Relaxed surfaces of YNaP2S6 (C2)

Miller indices refer to the conventional cell with roughly a = 6.4 Å, b = 11.1 Å, c = 6.9 Å, beta = 107.3°. A slab's termination, or an adsorbate's site, needn't be the most stable one. Unless it was free, the lattice is the bulk crystal's, which may come from another functional.

A (001) slab (2 Na, 4 P, 12 S and 2 Y atoms), relaxed in r2SCAN+rVV10:
20
Lattice="6.4344 0 0 -3.2199 5.5708 0 0 0 25.2763" pbc="T T F"
S 4.491 0.101 7.641
S 1.061 1.627 7.643
S 4.094 3.833 7.645
P 3.213 5.568 8.224
Y 3.216 1.849 9.333
Na -0.006 3.707 9.33
P 3.211 5.569 10.443
S 1.941 0.096 11.024
S 5.367 1.625 11.033
S 2.325 3.83 11.006
S 0.243 3.895 14.244
S 3.071 2.056 14.252
S 3.245 5.426 14.27
P 2.183 3.788 14.833
Y 2.192 0.075 15.943
Na -1.029 1.935 15.946
P 2.185 3.787 17.053
S 1.306 2.052 17.634
S 4.128 3.892 17.631
S 1.124 5.416 17.636

A (001) slab (3 Na, 6 P, 18 S and 3 Y atoms), relaxed in r2SCAN+rVV10 with the first 10 atoms held:
30
Lattice="6.4344 0 0 -3.2199 5.5708 0 0 0 31.8545" pbc="T T F"
S 3.072 2.054 14.241
S 0.244 3.888 14.228
S 3.242 5.424 14.259
P 2.183 3.786 14.818
Y 2.193 0.066 15.927
Na -1.036 1.929 15.927
P 2.182 3.784 17.036
S 1.294 2.047 17.595
S 4.126 3.881 17.613
S 1.122 5.411 17.626
S 4.491 0.101 7.641
S 1.061 1.627 7.643
S 4.094 3.833 7.645
P 3.213 5.568 8.224
Y 3.216 1.849 9.333
Na -0.006 3.707 9.33
P 3.211 5.569 10.443
S 1.941 0.096 11.024
S 5.367 1.625 11.033
S 2.325 3.83 11.006
S 2.041 0.269 20.83
S -0.788 2.108 20.822
S 2.214 3.639 20.848
P 1.152 2.001 21.412
Na 4.374 0.148 22.524
Y -2.059 3.859 22.522
P 1.154 2 23.631
S 0.275 0.265 24.212
S 3.098 2.106 24.21
S 0.093 3.629 24.214
